Relaxed surfaces of LaSc2O4 (Cmcm)

Miller indices refer to the conventional cell with roughly a = 3.2 Å, b = 10.6 Å, c = 10.4 Å. A slab's termination, or an adsorbate's site, needn't be the most stable one. Unless it was free, the lattice is the bulk crystal's, which may come from another functional.

A (130) slab (10 La, 40 O and 20 Sc atoms), relaxed in r2SCAN:
70
Lattice="7.1211 0 0 0 10.5784 0 0 0 26.7645" pbc="T T F"
O 2.013 7.934 7.851
La 6.83 7.934 7.854
O 4.801 6.417 8.331
O 4.801 9.45 8.331
Sc 2.662 6.088 8.499
Sc 2.662 9.78 8.499
O 0.484 5.434 8.729
O 0.484 10.434 8.729
La 1.669 2.645 8.919
Sc 5.553 0.655 8.97
Sc 5.553 4.634 8.97
O 3.398 1.094 9.154
O 3.398 4.196 9.154
O 6.325 2.645 9.303
O 7.035 7.934 10.198
La 4.624 7.934 10.254
O 2.614 6.441 10.574
O 2.614 9.427 10.574
Sc 0.496 5.985 10.771
Sc 0.496 9.882 10.771
O 5.519 0.046 11.005
O 5.519 5.244 11.005
Sc 3.363 0.751 11.264
Sc 3.363 4.538 11.264
O 1.278 1.133 11.461
O 1.278 4.156 11.461
La 6.524 2.645 11.743
O 4.057 2.645 11.784
La 2.41 7.934 12.588
O 4.869 7.934 12.671
O 0.442 6.443 12.958
O 0.442 9.425 12.958
Sc 5.433 5.97 13.127
Sc 5.433 9.898 13.127
O 3.335 0 13.382
O 3.335 5.289 13.382
Sc 1.238 0.681 13.638
Sc 1.238 4.609 13.638
O 6.229 1.153 13.806
O 6.229 4.136 13.806
O 1.801 2.645 14.093
La 4.261 2.645 14.177
La 0.146 7.934 15.022
O 2.613 7.934 14.981
O 5.393 6.422 15.304
O 5.393 9.445 15.304
Sc 3.308 6.04 15.5
Sc 3.308 9.827 15.5
O 1.151 5.335 15.759
O 1.151 10.533 15.759
Sc 6.175 0.696 15.994
Sc 6.175 4.593 15.994
O 4.057 1.151 16.191
O 4.057 4.138 16.191
La 2.046 2.645 16.511
O 6.757 2.645 16.566
O 0.345 7.934 17.462
O 3.272 6.383 17.61
O 3.272 9.485 17.61
Sc 1.117 5.944 17.794
La 5.002 7.934 17.845
Sc 1.117 9.923 17.794
O 6.186 0.145 18.036
O 6.186 5.144 18.036
Sc 4.009 0.799 18.265
Sc 4.009 4.49 18.265
O 1.87 1.128 18.433
O 1.87 4.161 18.433
O 4.658 2.645 18.914
La 6.961 2.645 18.91

A (131) slab (10 La, 40 O and 20 Sc atoms), relaxed in r2SCAN with the first 27 atoms held:
70
Lattice="7.1211 0 0 2.1814 10.8397 0 0 0 26.9644" pbc="T T F"
O 5.517 8.258 11.517
Sc 3.413 8.891 11.914
O 8.395 9.263 12.218
La 2.434 5.342 12.438
O 7.578 3.788 12.465
O 4.868 5.33 12.492
Sc 5.438 3.322 12.581
O 3.335 2.58 12.671
Sc 1.232 1.838 12.76
O 6.213 1.371 12.877
O 3.984 10.669 12.85
La 6.417 10.657 12.904
O 7.578 6.736 13.124
Sc 5.438 7.108 13.428
O 3.335 7.741 13.825
Sc 8.353 8.375 14.222
O 6.213 8.747 14.527
La 7.374 4.825 14.747
O 5.397 3.272 14.774
O 2.687 4.813 14.8
Sc 3.257 2.805 14.89
O 1.154 2.063 14.98
Sc 6.172 1.321 15.069
O 4.032 0.855 15.186
La 4.236 10.141 15.213
O 8.923 10.153 15.159
O 5.397 6.22 15.433
La 1.462 1.709 7.264
O 1.992 6.512 7.769
La 6.825 6.451 7.81
O 4.819 4.912 7.931
Sc 2.721 4.633 8.048
O 6.527 1.289 8.078
Sc 5.483 3.018 8.236
O 7.648 3.85 8.162
O 3.395 2.537 8.254
O 4.83 7.761 8.649
Sc 2.713 8.076 8.866
O 7.64 8.73 9.293
Sc 5.525 9.421 9.588
O 3.441 9.691 10.011
O 7.062 5.901 10.111
La 6.525 0.318 10.21
O 2.622 4.337 10.182
La 4.66 5.876 10.193
O 5.488 3.143 10.323
Sc 7.636 3.861 10.264
Sc 3.315 2.288 10.387
O 4.079 0.349 10.523
O 1.254 1.916 10.594
O 2.61 7.237 10.814
Sc 7.619 7.663 11.115
Sc 3.303 6.569 15.665
O 8.279 7.169 16.099
Sc 6.235 7.882 16.525
O 4.065 8.261 16.842
O 3.243 2.739 17.014
Sc 1.154 2.31 17.104
O 6.172 1.555 17.163
O 7.603 4.297 17.165
Sc 3.954 0.802 17.307
La 5.16 4.184 17.295
O 1.86 0.404 17.395
O 6.773 9.693 17.418
O 3.283 5.688 17.628
La 9.05 9.797 17.697
Sc 8.227 6.198 17.962
O 6.095 6.568 18.226
Sc 4.07 7.202 18.55
O 2.143 7.766 18.897

A (001) slab (4 La, 16 O and 8 Sc atoms), relaxed in r2SCAN:
28
Lattice="3.2181 0 0 0 10.4707 0 0 0 26.2184" pbc="T T F"
La 0 9.244 7.856
O 1.609 0.309 8.039
O 1.609 8 9.301
O 0 2.733 9.424
Sc 1.609 1.561 9.643
Sc 0 6.618 9.897
O 0 0.011 10.582
O 1.609 5.334 10.621
Sc 0 3.858 11.127
Sc 1.609 9.145 11.181
O 1.609 2.472 11.626
O 0 7.713 11.588
La 0 1.2 13.059
O 0 4.619 13.128
O 1.609 9.855 13.09
La 1.609 6.435 13.16
O 1.609 2.478 14.631
O 0 7.707 14.593
Sc 0 3.909 15.038
Sc 1.609 9.093 15.091
O 0 0.099 15.598
O 1.609 5.247 15.636
Sc 1.609 1.383 16.322
Sc 0 6.796 16.575
O 1.609 7.968 16.794
O 0 2.765 16.918
O 0 5.545 18.179
La 1.609 4.009 18.362

A (110) slab (8 La, 32 O and 16 Sc atoms), relaxed in r2SCAN:
56
Lattice="5.477 0 0 0 10.5784 0 0 0 27.5908" pbc="T T F"
O 0.036 7.934 7.853
Sc 0.599 6.029 8.303
Sc 0.599 9.839 8.303
O 1.441 1.093 8.556
La 5.327 2.645 8.58
O 1.441 4.196 8.556
La 3.406 7.934 8.839
O 4.378 5.516 9.335
O 4.378 10.352 9.335
O 1.647 6.469 10.059
O 1.647 9.399 10.059
Sc 2.59 0.732 10.221
Sc 2.59 4.557 10.221
O 3.572 2.645 10.286
O 4.55 7.934 10.966
Sc 5.304 6.003 11.219
Sc 5.304 9.865 11.219
O 0.911 1.081 11.488
O 0.911 4.208 11.488
La 2.358 7.934 11.966
O 3.55 0.022 12.265
O 3.55 5.267 12.265
La 4.786 2.645 12.388
O 0.773 6.458 13.173
O 0.773 9.41 13.173
Sc 1.804 0.706 13.385
Sc 1.804 4.583 13.385
O 2.597 2.645 13.55
O 3.63 7.934 14.041
Sc 4.423 5.995 14.205
Sc 4.423 9.873 14.205
O 5.454 1.168 14.418
O 5.454 4.121 14.418
La 1.441 7.934 15.203
O 2.677 5.311 15.326
O 2.677 10.557 15.326
La 3.869 2.645 15.625
O 5.317 6.37 16.102
O 5.317 9.498 16.102
Sc 0.923 0.714 16.372
Sc 0.923 4.575 16.372
O 1.677 2.645 16.625
O 2.655 7.934 17.305
Sc 3.637 6.021 17.369
Sc 3.637 9.846 17.369
O 4.581 1.18 17.531
O 4.581 4.11 17.531
O 1.849 0.227 18.255
O 1.849 5.062 18.255
La 2.822 2.645 18.752
O 4.786 6.383 19.035
La 0.9 7.934 19.011
O 4.786 9.485 19.035
Sc 0.151 0.74 19.288
Sc 0.151 4.549 19.288
O 0.714 2.645 19.738

A (100) slab (14 La, 56 O and 28 Sc atoms), relaxed in r2SCAN:
98
Lattice="10.4707 0 0 0 10.5784 0 0 0 25.2942" pbc="T T F"
La 9.758 3.155 7.093
La 0.642 8.56 7.057
Sc 7.456 6.481 7.679
O 6.137 7.939 7.713
O 4.531 2.647 7.823
O 7.865 4.342 7.837
Sc 3.661 0.821 7.905
O 7.782 1.124 7.91
O 2.819 6.286 7.938
Sc 6.775 9.904 7.941
O 2.704 9.498 7.958
Sc 3.694 4.457 8.115
O 0.07 4.974 8.159
O 0.005 10.351 8.168
La 4.174 7.881 8.999
La 6.44 2.726 9.114
O 0.734 7.917 9.301
Sc 9.093 0.634 9.419
O 9.738 2.631 9.351
Sc 1.395 5.933 9.405
O 5.26 10.577 9.41
O 5.123 5.159 9.499
O 7.968 9.47 9.546
O 2.513 1.131 9.582
O 2.471 4.123 9.618
Sc 9.08 4.663 9.619
O 8.049 6.451 9.575
Sc 1.485 9.936 9.618
La 1.186 2.615 10.894
O 5.762 7.917 10.943
La 9.305 7.985 10.865
O 7.662 1.148 11.046
O 4.72 2.634 11.024
O 7.599 4.138 11.039
Sc 6.557 5.995 11.022
Sc 6.589 9.888 11.019
O 0.027 0.035 11.055
Sc 3.94 0.714 11.054
Sc 3.856 4.557 11.136
O 0.007 5.333 11.054
O 2.808 6.416 11.054
O 2.884 9.428 11.079
Sc 9.102 0.717 12.635
O 9.902 2.668 12.629
O 2.385 4.112 12.649
Sc 9.071 4.615 12.608
O 5.219 5.301 12.602
Sc 1.375 6.005 12.62
O 8.031 6.464 12.583
La 3.996 7.916 12.602
O 0.574 7.958 12.626
O 8.092 9.402 12.606
Sc 1.406 9.904 12.647
O 5.257 0.013 12.652
O 2.445 1.175 12.672
La 6.48 2.627 12.653
Sc 6.621 9.847 14.119
O 0 0.046 14.202
Sc 3.919 0.707 14.232
O 7.67 1.127 14.202
O 7.592 4.139 14.177
Sc 3.888 4.599 14.237
O 10.45 5.322 14.2
Sc 6.537 6.004 14.2
O 2.816 6.438 14.209
O 5.757 7.923 14.23
O 2.878 9.427 14.216
O 4.715 2.628 14.312
La 1.171 2.696 14.391
La 9.29 7.904 14.361
Sc 8.991 4.646 15.637
O 8.005 9.412 15.638
Sc 1.397 9.952 15.637
O 2.428 1.162 15.68
O 2.509 4.181 15.71
O 7.962 6.42 15.672
O 5.217 5.29 15.844
Sc 1.384 5.922 15.834
O 5.353 10.448 15.756
Sc 9.082 0.643 15.854
O 0.741 7.919 15.9
O 9.743 2.628 15.958
La 4.036 8.014 16.139
La 6.302 2.591 16.256
O -0.001 5.068 17.088
Sc 6.779 9.747 17.137
O 10.407 10.257 17.096
O 7.656 0.995 17.317
O 7.771 4.209 17.297
Sc 3.7 4.615 17.317
Sc 6.808 6.106 17.347
O 2.692 6.416 17.347
O 5.946 7.936 17.432
O 2.614 9.63 17.417
O 4.339 2.65 17.542
Sc 3.02 1.193 17.577
La 9.835 3.278 18.202
La 0.728 8.434 18.159
